Relaxed surfaces of PuLa5Th8Gd (P3m1)

Miller indices refer to the conventional cell with roughly a = 3.6 Å, c = 44.2 Å. A slab's termination, or an adsorbate's site, needn't be the most stable one. Unless it was free, the lattice is the bulk crystal's, which may come from another functional.

A (0001) slab (2 Gd, 10 La, 2 Pu and 16 Th atoms, net moment 0.4 μB), relaxed in r2SCAN with the first 26 atoms held:
30
Lattice="3.6115 0 0 -1.8057 3.1276 0 0 0 101.5699" pbc="T T F"
Th 1.806 1.043 13.789
Th 0 0 16.66
Th 0 2.085 19.531
La 1.806 1.043 22.552
Th 0 0 25.577
Th 0 2.085 28.454
Th 1.806 1.043 31.33
La 0 0 34.273
Gd 0 2.085 37.404
La 1.806 1.043 40.508
Th 0 0 43.45
Th 0 2.085 46.296
La 1.806 1.043 49.308
Pu 0 0 52.262
La 0 2.085 55.226
Th 1.806 1.043 58.231
Th 0 0 61.102
Th 0 2.085 63.973
La 1.806 1.043 66.994
Th 0 0 70.019
Th 0 2.085 72.896
Th 1.806 1.043 75.772
La 0 0 78.715
Gd 0 2.085 81.846
La 1.806 1.043 84.95
Th 0 0 87.892
Pu 0 0 7.789
La 0 2.085 10.764
Th 0 2.085 90.74
La 1.806 1.043 93.612

A (0001) slab (2 Gd, 10 La, 2 Pu and 16 Th atoms, net moment 0.2 μB), relaxed in r2SCAN with the first 26 atoms held:
30
Lattice="3.6115 0 0 -1.8057 3.1276 0 0 0 101.5605" pbc="T T F"
Th 0 0 13.696
Th 0 2.085 16.567
La 1.806 1.043 19.588
Th 0 0 22.613
Th 0 2.085 25.49
Th 1.806 1.043 28.366
La 0 0 31.309
Gd 0 2.085 34.44
La 1.806 1.043 37.544
Th 0 0 40.486
Th 0 2.085 43.332
La 1.806 1.043 46.344
Pu 0 0 49.298
La 0 2.085 52.262
Th 1.806 1.043 55.267
Th 0 0 58.138
Th 0 2.085 61.009
La 1.806 1.043 64.03
Th 0 0 67.055
Th 0 2.085 69.933
Th 1.806 1.043 72.808
La 0 0 75.752
Gd 0 2.085 78.882
La 1.806 1.043 81.986
Th 0 0 84.928
Th 0 2.085 87.775
La 0 2.085 7.965
Th 1.806 1.043 10.833
La 1.806 1.043 90.815
Pu 0 0 93.772
